Relaxed structures from a DFT study of interstitial As in HfZrO4 (P-1)

They can include metastable forms and reference structures, such as a clean host or a free molecule. Learned potentials proposed many of the starting structures, and made any amorphous part.

A periodic cell (AsHf12O48Zr12, charge -3), relaxed in r2SCAN:
73
Lattice="-6.0065 5.1987 -5.2178 -6.0416 -5.2094 -5.2139 -3.3502 0.0228 10.493" pbc="T T T"
O -8.506 -0.832 -7.02
Zr -10.25 0.26 -6.847
Hf -7.601 2.702 -6.404
Hf -7.347 -2.384 -6.327
O -9.032 1.474 -5.692
O -10.942 -1.251 -5.307
O -6.437 -3.857 -5.163
O -11.452 1.317 -5.077
O -6.229 1.274 -5.08
O -8.143 -1.681 -4.425
O -8.242 3.505 -4.441
Hf -9.825 -2.776 -4.136
Hf -9.855 2.355 -4.061
Zr -12.059 -0.215 -3.696
Zr -6.906 -0.198 -3.688
O -8.607 0.948 -3.269
O -5.369 -1.369 -2.723
O -10.437 -1.319 -2.701
O -5.472 3.699 -2.619
O -5.907 -3.837 -2.474
O -10.987 1.352 -2.453
O -5.866 1.291 -2.436
O -12.776 -0.931 -1.826
O -7.659 -0.881 -1.76
O -2.57 -0.865 -1.844
O -7.677 4.304 -1.81
Zr -14.542 0.189 -1.469
Zr -9.37 0.246 -1.464
Zr -4.264 0.237 -1.524
Hf -6.484 -2.387 -1.073
Hf -6.471 2.81 -1.055
O -8.201 -3.444 -0.79
O -3.089 1.799 -0.848
O -8.178 1.734 -0.738
O -4.922 -1.266 -0.116
O -9.951 -1.229 -0.076
O -5.368 1.306 0.142
O -10.516 1.344 0.153
O -7.231 3.501 0.81
O -7.231 -1.734 0.863
As -13.461 -0.14 0.895
O -11.922 -2.153 1.008
Hf -8.972 -2.813 1.131
Hf -8.939 2.428 1.114
Zr -0.881 -0.242 1.439
Zr -6.047 -0.188 1.517
Zr -11.087 -0.14 1.621
O -7.801 -4.341 1.798
O -7.744 0.915 1.813
O -2.624 0.909 1.77
O -12.464 1.741 2.442
O -9.624 3.884 2.428
O -4.486 -1.331 2.507
O -9.497 -1.357 2.586
O -10.121 -3.837 2.732
O -4.919 1.406 2.734
O -9.948 1.357 2.796
O -6.699 -0.735 3.447
Zr -3.329 0.228 3.684
Zr -8.455 0.259 3.796
Hf -5.623 -2.332 4.125
Hf -5.51 2.833 4.199
O -7.428 -3.233 4.256
O -7.272 1.829 4.443
O -9.452 3.85 4.965
O -4.005 -1.281 5.081
O -9.157 -1.23 5.174
O -4.401 1.217 5.296
O -6.38 -1.592 5.925
Hf -7.996 -2.805 6.337
Hf -7.974 2.47 6.321
Zr -5.157 -0.179 6.723
O -6.946 0.846 7.044

A periodic cell (AsHf12O48Zr12, charge +1), relaxed in r2SCAN:
73
Lattice="-6.0065 5.1987 -5.2178 -6.0416 -5.2094 -5.2139 -3.3502 0.0228 10.493" pbc="T T T"
O -8.505 -0.828 -7.005
Zr -10.29 0.216 -6.714
Hf -7.398 -2.369 -6.291
Hf -7.431 2.791 -6.3
O -9.122 1.723 -5.986
O -10.911 -1.256 -5.304
O -6.335 -3.908 -5.129
O -11.432 1.284 -5.074
O -6.288 1.255 -5.089
O -8.133 -1.73 -4.389
O -8.162 3.461 -4.388
Hf -9.852 -2.799 -4.105
Hf -4.787 -2.73 -4.127
Hf -9.857 2.395 -4.093
Hf -4.757 2.361 -4.116
Zr -12.052 -0.19 -3.664
Zr -6.968 -0.201 -3.669
O -8.693 0.884 -3.379
O -10.501 -1.346 -2.658
O -5.369 -1.335 -2.7
O -5.309 3.873 -2.744
O -5.835 -3.831 -2.503
O -5.854 1.378 -2.476
O -10.998 1.356 -2.419
O -12.859 -0.942 -1.771
O -2.536 -0.855 -1.79
O -7.61 4.353 -1.783
O -7.657 -0.855 -1.741
Zr -4.261 0.239 -1.492
Zr -9.368 0.254 -1.446
Hf -6.485 -2.376 -1.058
Hf -6.445 2.839 -1.072
O -8.205 -3.443 -0.773
O -8.143 1.778 -0.779
O -3.082 1.78 -0.805
O -4.918 -1.264 -0.094
O -10.003 -1.269 -0.032
As -12.844 0.014 0.056
O -5.379 1.303 0.144
O -10.374 1.385 0.197
O -7.178 3.51 0.82
O -12.367 -1.797 0.938
O -7.213 -1.747 0.86
Hf -8.938 -2.804 1.131
Hf -8.869 2.447 1.135
Zr -6.036 -0.203 1.544
Zr -0.929 -0.218 1.499
Zr -10.941 -0.137 1.67
O -7.834 -4.35 1.841
O -7.762 0.89 1.839
O -2.638 0.892 1.795
O -12.832 0.985 1.886
O -4.444 -1.347 2.529
O -9.637 3.87 2.509
O -9.485 -1.364 2.601
O -10.203 -3.786 2.731
O -10.015 1.389 2.821
O -4.929 1.367 2.751
O -6.703 -0.806 3.494
Zr -8.743 -5.008 3.665
Zr -3.329 0.235 3.723
Zr -8.437 0.246 3.8
Hf -5.546 -2.329 4.171
Hf -5.506 2.761 4.176
O -7.334 -3.344 4.388
O -7.277 1.776 4.483
O -4.011 -1.218 5.142
O -9.276 3.874 5.132
O -9.159 -1.249 5.195
O -4.489 1.308 5.352
O -6.369 -1.721 6.065
Zr -5.21 -0.189 6.744
O -6.942 0.866 7.05

A periodic cell (AsHf12O48Zr12, charge +3), relaxed in r2SCAN:
73
Lattice="-6.0065 5.1987 -5.2178 -6.0416 -5.2094 -5.2139 -3.3502 0.0228 10.493" pbc="T T T"
O -8.556 -0.881 -7.004
Zr -10.277 0.206 -6.698
Hf -7.423 -2.398 -6.315
Hf -7.376 2.78 -6.289
O -9.09 1.723 -6.001
O -10.928 -1.3 -5.313
O -6.301 -4.011 -5.091
O -11.42 1.253 -5.069
O -6.307 1.259 -5.103
O -8.157 -1.752 -4.413
O -8.142 3.457 -4.407
Hf -4.807 -3.025 -4.139
Hf -9.88 -2.813 -4.083
Hf -9.858 2.381 -4.125
Zr -12.062 -0.246 -3.667
Zr -7.071 -0.206 -3.732
O -8.688 0.883 -3.39
O -5.067 -1.115 -3.068
O -10.449 -1.366 -2.679
O -5.365 3.929 -2.717
O -5.855 -3.72 -2.467
O -10.954 1.347 -2.467
O -5.702 1.398 -2.497
O -7.515 -0.88 -1.806
O -2.455 -0.872 -1.816
O -12.708 -0.832 -1.713
O -7.656 4.326 -1.749
Zr -9.377 0.197 -1.466
Zr -14.419 0.202 -1.419
Zr -4.227 0.233 -1.407
Hf -6.456 2.814 -1.069
Hf -6.571 -2.462 -0.946
O -8.16 1.705 -0.786
O -3.049 1.704 -0.772
O -8.249 -3.469 -0.728
O -10.022 -1.284 -0.061
O -4.932 -1.3 -0.148
O -10.511 1.282 0.128
O -5.376 1.265 0.156
O -7.187 3.433 0.844
O -7.224 -1.768 0.905
O -12.363 -1.742 0.886
Hf -8.894 2.362 1.091
Hf -8.958 -2.79 1.163
Zr -11.169 -0.211 1.55
Zr -1.004 -0.236 1.541
Zr -6.027 -0.211 1.561
O -7.808 -4.361 1.847
O -7.775 0.839 1.813
O -12.912 0.863 1.86
O -2.666 0.896 1.854
O -4.457 -1.358 2.522
O -9.617 -1.334 2.531
O -9.431 3.813 2.596
O -10.108 1.382 2.734
O -10.036 -3.841 2.817
O -4.973 1.344 2.78
O -6.759 -0.882 3.501
Zr -8.535 0.252 3.663
Zr -3.382 0.213 3.75
Hf -5.537 -2.419 4.119
Hf -5.572 2.805 4.185
O -7.355 1.863 4.412
O -7.264 -3.467 4.522
O -9.21 -1.396 5.103
O -4.006 -1.302 5.184
O -9.157 3.926 5.189
O -4.485 1.264 5.406
As -7.496 -0.298 5.999
O -6.335 -1.643 6.102
Hf -8.104 2.572 6.333
Zr -4.795 -0.195 6.911
O -6.708 0.913 7.067

A periodic cell (AsHf12O48Zr12, charge +5), relaxed in r2SCAN:
73
Lattice="-6.0065 5.1987 -5.2178 -6.0416 -5.2094 -5.2139 -3.3502 0.0228 10.493" pbc="T T T"
O -8.577 -0.84 -7.059
Zr -10.382 0.049 -6.674
Hf -7.472 -2.38 -6.351
O -9.108 1.806 -6.249
Hf -6.96 2.92 -6.002
O -10.94 -1.334 -5.279
O -6.402 -3.968 -5.177
O -11.321 1.262 -5.104
O -6.201 1.286 -5.103
O -8.124 -1.775 -4.428
O -8.07 3.471 -4.442
Hf -5.041 -2.815 -4.288
Hf -9.848 -2.839 -4.1
Hf -9.86 2.445 -4.099
Zr -12.031 -0.22 -3.667
Zr -6.983 -0.218 -3.689
O -8.659 0.899 -3.497
O -10.443 -1.359 -2.701
O -5.303 -1.431 -2.728
O -5.305 3.81 -2.654
O -5.866 -3.895 -2.516
O -5.79 1.312 -2.486
O -10.935 1.372 -2.486
O -2.501 -1.183 -1.883
O -7.61 -0.858 -1.793
O -7.642 4.306 -1.753
O -12.705 -0.805 -1.718
Zr -9.362 0.2 -1.513
Zr -4.31 0.201 -1.492
Zr -14.42 0.277 -1.5
Hf -6.474 -2.399 -1.063
Hf -6.476 2.77 -1.054
O -8.167 -3.464 -0.768
O -8.202 1.747 -0.777
O -3.079 1.677 -0.835
O -9.99 -1.287 -0.093
O -4.879 -1.28 -0.092
O -10.516 1.254 0.124
O -5.406 1.252 0.133
O -7.186 -1.707 0.848
O -7.193 3.463 0.845
O -12.288 -1.752 0.893
Hf -8.881 -2.77 1.1
Hf -8.89 2.461 1.068
Zr -11.075 -0.308 1.487
Zr -6.036 -0.182 1.554
Zr -0.926 -0.195 1.617
O -7.733 -4.285 1.838
O -2.648 0.864 1.831
O -7.916 0.874 1.913
O -12.904 1.028 1.862
O -4.468 -1.353 2.521
O -9.579 -1.276 2.546
As -12.103 2.422 2.608
O -9.458 3.941 2.628
O -10.074 -3.795 2.73
O -4.962 1.361 2.744
O -10.467 1.683 2.657
O -6.675 -0.829 3.614
Zr -3.351 0.24 3.732
Zr -8.339 0.171 3.806
Hf -5.544 2.831 4.135
Hf -5.526 -2.463 4.151
O -7.337 -3.353 4.494
O -7.298 1.81 4.484
O -9.208 -1.259 5.143
O -4.071 -1.266 5.187
O -4.442 1.32 5.338
O -8.934 4.041 5.317
O -6.279 -1.891 6.312
Hf -7.907 2.365 6.445
Zr -4.978 -0.052 6.773
O -6.801 0.797 7.085

A periodic cell (AsHf12O48Zr12, charge -2, atomic moments summing to 0.8 μB), relaxed in r2SCAN:
73
Lattice="-6.0065 5.1987 -5.2178 -6.0416 -5.2094 -5.2139 -3.3502 0.0228 10.493" pbc="T T T"
O -8.574 -0.92 -7.034
Zr -10.282 0.185 -6.718
Hf -7.474 -2.454 -6.323
Hf -7.353 2.789 -6.327
O -9.118 1.761 -6.064
O -10.939 -1.299 -5.314
O -6.404 1.336 -5.156
O -6.264 -3.949 -5.068
O -11.396 1.268 -5.072
O -8.187 -1.731 -4.396
O -8.121 3.472 -4.412
Hf -9.857 -2.853 -4.082
Hf -9.816 2.395 -4.123
Zr -12.068 -0.222 -3.689
Zr -6.888 -0.239 -3.717
O -8.652 0.87 -3.433
O -10.488 -1.363 -2.696
O -5.358 3.816 -2.714
O -5.469 -1.547 -2.62
O -5.884 1.348 -2.475
O -10.955 1.368 -2.474
O -5.871 -3.944 -2.438
O -7.661 -0.886 -1.762
O -12.721 -0.772 -1.769
O -2.471 -0.829 -1.781
O -7.642 4.313 -1.749
Zr -4.221 0.231 -1.606
Zr -9.356 0.202 -1.515
Zr -14.477 0.221 -1.43
Hf -6.469 2.791 -1.06
Hf -6.484 -2.424 -1.042
O -8.208 -3.475 -0.762
O -8.192 1.748 -0.789
O -3.028 1.607 -0.607
O -10.02 -1.304 -0.097
O -4.905 -1.275 -0.082
O -10.442 1.197 0.102
O -5.409 1.282 0.135
O -12.414 -1.605 0.715
O -7.228 -1.75 0.839
O -7.206 3.437 0.865
Hf -8.946 -2.798 1.122
Hf -8.942 2.36 1.129
Zr -11.168 -0.227 1.532
Zr -6.02 -0.236 1.531
Zr -0.91 -0.219 1.538
O -7.787 -4.34 1.804
O -12.97 0.773 1.842
O -7.776 0.834 1.801
O -2.62 0.892 1.886
O -9.621 -1.359 2.496
O -4.419 -1.348 2.529
O -9.487 3.81 2.586
O -10.102 1.341 2.737
O -9.994 -3.86 2.812
O -4.96 1.341 2.76
O -6.749 -0.933 3.425
Zr -8.482 0.219 3.754
Zr -3.358 0.222 3.752
Hf -5.589 2.851 4.137
Hf -5.553 -2.412 4.208
O -7.407 1.966 4.264
O -7.317 -3.419 4.452
O -9.329 -1.34 5.071
O -3.962 -1.256 5.156
O -9.158 3.969 5.172
O -4.482 1.32 5.369
O -6.012 -2.162 6.219
As -7.376 -0.093 6.163
Hf -8.051 2.45 6.314
Hf -8.013 -2.842 6.378
Zr -5.025 -0.163 6.841
O -6.527 1.585 7.454

A periodic cell (AsHf12O48Zr12, atomic moments summing to 0.7 μB), relaxed in r2SCAN:
73
Lattice="-6.0065 5.1987 -5.2178 -6.0416 -5.2094 -5.2139 -3.3502 0.0228 10.493" pbc="T T T"
O -8.587 -0.927 -7.023
Zr -10.281 0.205 -6.695
Hf -7.481 -2.458 -6.299
Hf -7.364 2.796 -6.294
O -9.094 1.732 -6.013
O -10.939 -1.303 -5.302
O -6.299 -3.999 -5.066
O -11.398 1.277 -5.068
O -6.334 1.274 -5.146
O -8.198 -1.733 -4.394
O -8.134 3.476 -4.408
Hf -4.773 -2.892 -4.112
Hf -9.831 2.382 -4.108
Hf -9.864 -2.847 -4.046
Zr -12.06 -0.233 -3.679
Zr -6.932 -0.248 -3.743
O -8.645 0.885 -3.412
O -10.473 -1.362 -2.679
O -5.323 -1.363 -2.744
O -5.363 3.834 -2.692
O -5.866 -3.865 -2.463
O -10.946 1.347 -2.458
O -5.812 1.324 -2.504
O -12.752 -0.881 -1.774
O -7.643 -0.895 -1.827
O -2.511 -0.875 -1.811
O -7.655 4.296 -1.745
Zr -9.349 0.217 -1.496
Zr -4.239 0.246 -1.484
Zr -14.454 0.196 -1.398
Hf -6.461 -2.372 -1.088
Hf -6.467 2.801 -1.05
Hf -11.573 -2.349 -1.033
O -8.14 -3.479 -0.754
O -8.172 1.718 -0.761
O -3.018 1.597 -0.585
O -4.89 -1.277 -0.086
O -10.034 -1.241 -0.089
O -10.505 1.285 0.135
O -5.397 1.279 0.147
O -7.241 -1.659 0.727
O -12.426 -1.646 0.78
O -7.218 3.464 0.837
Hf -8.869 -2.778 1.135
Hf -8.94 2.387 1.127
Zr -11.228 -0.206 1.52
Zr -6.033 -0.237 1.549
Zr -0.943 -0.236 1.555
O -7.746 -4.306 1.858
O -12.957 0.846 1.877
O -7.782 0.877 1.853
O -2.636 0.892 1.915
O -9.672 -1.352 2.483
O -4.46 -1.349 2.557
O -9.488 3.822 2.598
O -10.156 1.377 2.733
O -4.972 1.332 2.814
O -9.976 -3.843 2.852
O -6.912 -1.139 3.259
Zr -8.652 0.128 3.639
Zr -3.343 0.234 3.798
Hf -5.561 -2.43 4.175
O -7.301 1.808 4.45
O -7.273 -3.521 4.522
O -9.311 -1.398 5.104
O -4.006 -1.274 5.193
O -9.144 3.918 5.199
As -6.924 -0.004 5.422
O -4.356 1.384 5.43
O -6.346 -1.855 6.143
Hf -8.076 2.438 6.385
Zr -4.962 -0.1 6.922
O -6.608 1.348 7.423

A periodic cell (AsHf12O48Zr12, charge +2, atomic moments summing to 0.7 μB), relaxed in r2SCAN:
73
Lattice="-6.0065 5.1987 -5.2178 -6.0416 -5.2094 -5.2139 -3.3502 0.0228 10.493" pbc="T T T"
O -8.547 -0.871 -7.001
Zr -10.281 0.209 -6.694
Hf -7.445 -2.42 -6.281
Hf -7.383 2.806 -6.267
O -9.103 1.753 -6.018
O -10.938 -1.297 -5.305
O -6.302 -3.966 -5.076
O -11.404 1.27 -5.07
O -6.299 1.272 -5.131
O -8.162 -1.772 -4.382
O -8.111 3.444 -4.381
Hf -4.805 -2.886 -4.095
Hf -9.874 -2.829 -4.095
Hf -9.831 2.373 -4.104
Hf -4.772 2.489 -4.128
Zr -12.062 -0.233 -3.677
Zr -6.955 -0.24 -3.703
O -8.66 0.856 -3.412
O -10.469 -1.375 -2.688
O -5.319 -1.356 -2.731
O -5.349 3.863 -2.692
O -5.877 -3.848 -2.465
O -10.952 1.333 -2.469
O -5.787 1.35 -2.503
O -7.622 -0.874 -1.771
O -2.46 -0.841 -1.784
O -12.717 -0.827 -1.712
O -7.642 4.323 -1.74
Zr -9.355 0.192 -1.487
Zr -4.265 0.187 -1.474
Zr -14.423 0.232 -1.391
Hf -6.472 -2.391 -1.051
Hf -6.462 2.803 -1.059
O -8.19 -3.447 -0.766
O -8.185 1.732 -0.778
O -3.093 1.712 -0.794
O -10.038 -1.268 -0.066
O -4.892 -1.277 -0.078
O -10.513 1.276 0.136
O -5.401 1.258 0.143
O -12.391 -1.747 0.866
O -7.2 -1.731 0.855
O -7.194 3.434 0.855
Hf -8.9 -2.779 1.124
Hf -8.904 2.368 1.108
Zr -11.233 -0.217 1.531
Zr -6.016 -0.21 1.562
Zr -0.954 -0.218 1.554
O -7.799 -4.348 1.848
O -7.805 0.833 1.845
O -12.951 0.866 1.847
O -2.673 0.863 1.834
O -9.636 -1.343 2.518
O -4.462 -1.369 2.558
O -9.444 3.812 2.617
O -10.167 1.396 2.731
O -10.027 -3.834 2.834
O -4.969 1.339 2.795
O -6.785 -0.928 3.492
Zr -8.72 0.204 3.64
Zr -3.342 0.228 3.763
Hf -5.511 -2.476 4.156
Hf -5.538 2.844 4.17
O -7.312 1.824 4.414
O -7.28 -3.436 4.511
O -9.261 -1.341 5.144
O -4.005 -1.284 5.202
O -9.137 3.944 5.205
As -6.945 -0.066 5.403
O -4.424 1.312 5.414
O -6.35 -1.725 6.147
Zr -4.83 -0.173 6.948
O -6.799 0.92 7.06

A periodic cell (AsHf12O48Zr12, charge +4, atomic moments summing to 0.8 μB), relaxed in r2SCAN:
73
Lattice="-6.0065 5.1987 -5.2178 -6.0416 -5.2094 -5.2139 -3.3502 0.0228 10.493" pbc="T T T"
O -8.565 -0.865 -7.041
Zr -10.355 0.052 -6.679
Hf -7.448 -2.389 -6.342
O -9.023 1.74 -6.118
Hf -7.014 2.901 -6.032
O -10.936 -1.333 -5.283
O -6.369 -3.958 -5.155
O -11.333 1.259 -5.106
O -6.2 1.278 -5.116
O -8.124 -1.764 -4.423
O -8.066 3.481 -4.419
Hf -4.978 -2.804 -4.264
Hf -9.841 -2.835 -4.1
Hf -9.851 2.425 -4.105
Zr -12.038 -0.218 -3.667
Zr -6.978 -0.214 -3.687
O -8.654 0.907 -3.455
O -10.447 -1.36 -2.702
O -5.357 -1.368 -2.74
O -5.3 3.815 -2.657
O -5.838 -3.87 -2.506
O -5.793 1.332 -2.488
O -10.944 1.372 -2.49
O -2.489 -1.108 -1.853
O -7.628 -0.861 -1.782
O -12.704 -0.807 -1.711
O -7.623 4.323 -1.748
Zr -9.368 0.207 -1.506
Zr -4.3 0.212 -1.5
Zr -14.425 0.269 -1.488
Hf -6.476 -2.392 -1.067
Hf -6.479 2.776 -1.053
O -8.171 -3.456 -0.766
O -8.195 1.748 -0.772
O -3.072 1.685 -0.824
O -9.994 -1.286 -0.087
O -4.878 -1.285 -0.106
O -10.505 1.256 0.112
O -5.4 1.253 0.134
O -12.279 -1.779 0.893
O -7.189 -1.71 0.853
O -7.19 3.454 0.854
Hf -8.894 -2.774 1.109
Hf -8.91 2.463 1.074
Zr -11.097 -0.293 1.494
Zr -6.036 -0.187 1.551
Zr -0.903 -0.194 1.608
O -7.744 -4.296 1.833
O -12.913 0.862 1.782
O -2.629 0.876 1.831
O -7.934 0.874 1.913
O -4.463 -1.346 2.514
O -9.575 -1.28 2.556
O -10.556 1.711 2.637
As -12.259 2.439 2.637
O -9.45 3.928 2.623
O -10.074 -3.805 2.741
O -4.954 1.361 2.741
O -6.672 -0.822 3.584
Zr -3.34 0.243 3.729
Zr -8.342 0.164 3.805
Hf -5.54 2.829 4.143
Hf -5.526 -2.445 4.156
O -7.339 -3.345 4.464
O -7.29 1.801 4.473
O -9.194 -1.268 5.149
O -4.027 -1.26 5.169
O -4.442 1.311 5.342
O -8.956 4.022 5.299
O -6.242 -1.847 6.209
Hf -7.922 2.373 6.428
Zr -4.992 -0.084 6.771
O -6.807 0.809 7.078

A periodic cell (AsHf12O48Zr12, charge +5), relaxed in r2SCAN:
73
Lattice="-6.0065 5.1987 -5.2178 -6.0416 -5.2094 -5.2139 -3.3502 0.0228 10.493" pbc="T T T"
O -8.506 -0.895 -7.004
Zr -10.242 0.148 -6.724
Hf -7.372 -2.434 -6.264
Hf -7.338 2.806 -6.306
O -9.046 1.699 -6.037
O -10.962 -1.35 -5.31
O -6.301 -3.948 -5.088
O -11.39 1.222 -5.137
O -6.238 1.251 -5.1
O -8.066 3.433 -4.425
O -8.105 -1.731 -4.313
Hf -9.779 2.398 -4.21
Hf -9.778 -2.824 -4.12
Zr -12.197 -0.286 -3.772
Zr -6.883 -0.181 -3.7
O -8.689 0.874 -3.366
O -10.518 -1.36 -2.698
O -5.406 -1.387 -2.694
O -5.283 3.799 -2.713
O -11.169 1.455 -2.614
O -5.824 -3.913 -2.504
O -5.847 1.331 -2.487
O -2.531 -0.891 -1.798
O -12.74 -0.816 -1.773
Zr -9.807 0.321 -1.796
O -7.591 4.255 -1.731
O -7.573 -0.804 -1.52
Zr -4.233 0.195 -1.505
Zr -14.518 0.218 -1.424
Hf -6.347 -2.548 -1.102
Hf -6.39 2.774 -1.082
O -3.071 1.743 -0.775
O -8.137 -3.417 -0.716
O -8.198 1.416 -0.696
O -4.871 -1.33 -0.057
O -9.613 -0.954 0.048
As -7.978 -0.204 0.093
O -5.393 1.196 0.149
O -10.598 1.355 0.072
O -12.214 -1.754 0.78
O -7.277 3.343 0.812
O -7.201 -1.609 0.855
Hf -9.087 2.517 1.136
Hf -9.019 -2.902 1.216
Zr -0.885 -0.251 1.516
Zr -11.204 -0.161 1.619
O -7.816 0.695 1.6
Zr -5.66 -0.219 1.718
O -7.845 -4.365 1.798
O -2.627 0.834 1.842
O -12.903 0.867 1.842
O -9.56 -1.383 2.58
O -4.305 -1.403 2.604
O -9.587 3.871 2.572
O -9.999 1.353 2.733
O -10.113 -3.857 2.795
O -4.87 1.353 2.779
O -6.703 -0.772 3.452
Zr -8.532 0.129 3.777
Zr -3.224 0.246 3.801
Hf -5.707 2.746 4.126
Hf -5.668 -2.337 4.225
O -7.366 1.776 4.321
O -7.375 -3.396 4.435
O -9.162 -1.26 5.192
O -4.02 -1.227 5.194
O -9.094 3.926 5.17
O -4.465 1.384 5.364
O -6.372 -1.706 6.083
Hf -8.028 2.424 6.345
Hf -8.077 -2.81 6.363
Zr -5.19 -0.173 6.804
O -6.899 0.905 7.053

A periodic cell (AsHf12O48Zr12, charge +3), relaxed in r2SCAN:
73
Lattice="-6.0065 5.1987 -5.2178 -6.0416 -5.2094 -5.2139 -3.3502 0.0228 10.493" pbc="T T T"
O -8.493 -0.843 -6.97
Zr -10.25 0.224 -6.728
Hf -7.328 -2.381 -6.275
Hf -7.315 2.804 -6.288
O -9.068 1.784 -6.067
O -10.881 -1.266 -5.324
O -6.297 -3.947 -5.088
O -11.384 1.293 -5.092
O -6.249 1.287 -5.076
O -8.049 -1.739 -4.38
O -8.055 3.451 -4.396
Hf -9.738 2.4 -4.168
Hf -9.758 -2.777 -4.134
Hf -4.785 -2.837 -4.085
Zr -11.939 -0.293 -3.713
Zr -6.871 -0.196 -3.675
O -8.609 0.886 -3.395
O -10.425 -1.363 -2.697
O -5.311 -1.367 -2.704
O -5.316 3.861 -2.694
O -10.933 1.265 -2.555
O -5.853 -3.836 -2.481
O -5.804 1.366 -2.476
O -7.652 4.329 -1.764
O -7.609 -0.856 -1.714
O -12.745 -0.822 -1.747
O -2.433 -0.793 -1.717
Zr -9.297 0.243 -1.499
Zr -4.215 0.237 -1.494
Zr -14.521 0.155 -1.407
Hf -6.439 -2.392 -1.066
Hf -6.442 2.825 -1.09
O -8.204 -3.449 -0.759
O -3.008 1.781 -0.824
O -8.177 1.773 -0.73
O -10.022 -1.219 -0.06
O -4.928 -1.227 -0.136
O -5.318 1.36 0.099
O -10.442 1.338 0.285
O -12.299 -1.777 0.899
O -7.144 3.477 0.855
Hf -9.067 -2.768 1.033
O -7.154 -1.788 0.991
Hf -8.777 2.401 1.247
Zr -0.894 -0.225 1.54
Zr -5.935 -0.031 1.492
Zr -11.175 -0.23 1.639
O -12.925 0.841 1.796
O -7.729 0.859 1.833
O -2.636 0.869 1.81
O -7.65 -4.148 1.923
O -4.536 -1.371 2.386
O -9.539 -1.37 2.563
O -9.493 3.878 2.607
O -10.036 -3.834 2.75
O -4.928 1.389 2.735
Hf -6.487 -2.647 2.793
O -10.025 1.376 2.812
O -6.756 -0.772 3.472
Zr -3.343 0.246 3.685
Zr -8.475 0.252 3.795
Hf -5.585 2.851 4.17
O -7.431 -3.366 4.43
O -7.313 1.825 4.436
As -5.275 -2.371 4.937
O -9.093 -1.255 5.2
O -9.091 3.939 5.211
O -3.939 -1.233 5.298
O -4.496 1.289 5.342
O -6.216 -1.843 6.314
Hf -8.027 2.424 6.376
Zr -5.101 -0.076 6.917
O -6.882 0.843 7.034

A periodic cell (AsHf12O48Zr12, charge +3), relaxed in r2SCAN:
73
Lattice="-6.0065 5.1987 -5.2178 -6.0416 -5.2094 -5.2139 -3.3502 0.0228 10.493" pbc="T T T"
O -8.484 -0.825 -7.008
Zr -10.209 0.231 -6.732
O -9.062 1.765 -6.025
O -10.911 -1.264 -5.307
O -6.291 1.279 -5.186
O -6.287 -3.961 -5.143
O -11.408 1.259 -5.103
O -8.177 3.599 -4.488
O -8.131 -1.772 -4.436
Hf -9.907 -2.66 -4.081
Hf -9.908 2.307 -4.09
Zr -7.059 -0.236 -3.844
Zr -12.106 -0.191 -3.679
Zr -6.728 5.01 -3.604
O -8.683 0.874 -3.441
O -5.354 -1.303 -2.866
O -10.492 -1.287 -2.685
O -5.261 3.821 -2.709
O -5.879 1.365 -2.645
O -5.825 -3.797 -2.513
O -10.971 1.369 -2.476
As -4.559 0.211 -2.305
O -7.619 -0.867 -1.851
O -12.785 -0.837 -1.752
O -2.379 -0.828 -1.797
O -7.58 4.332 -1.8
Zr -14.513 0.234 -1.51
Zr -9.358 0.223 -1.482
Hf -6.526 -2.381 -1.064
Hf -6.43 2.815 -1.034
O -8.209 -3.458 -0.843
O -8.125 1.726 -0.803
O -3.023 1.811 -0.84
Zr -3.314 -0.067 -0.154
O -10.03 -1.272 -0.104
O -4.91 -1.366 -0.044
O -10.481 1.292 0.11
O -5.273 1.26 0.227
O -7.247 -1.735 0.801
O -7.176 3.447 0.814
O -12.321 -1.779 0.855
Hf -8.976 -2.793 1.086
Hf -8.91 2.381 1.084
Zr -11.149 -0.2 1.525
Zr -6.096 -0.207 1.558
O -2.65 0.833 1.654
O -7.815 -4.321 1.791
O -12.927 0.839 1.793
O -7.781 0.864 1.803
O -9.568 -1.344 2.495
O -4.423 -1.331 2.492
O -9.518 3.839 2.503
O -10.112 -3.842 2.719
O -10.075 1.357 2.706
O -4.876 1.404 2.763
O -6.723 -0.829 3.484
Zr -8.485 0.219 3.721
Zr -3.356 0.215 3.709
Hf -10.696 -2.368 4.123
Hf -10.65 2.755 4.119
Hf -5.564 2.838 4.136
Hf -5.569 -2.378 4.154
O -7.312 -3.423 4.404
O -7.329 1.824 4.359
O -9.159 -1.271 5.101
O -3.973 -1.265 5.113
O -9.143 3.94 5.165
O -4.485 1.27 5.337
O -6.28 -1.766 6.089
Hf -8.041 2.511 6.201
Hf -8.013 -2.818 6.259
Zr -5.036 -0.231 6.713
O -6.978 0.77 6.811
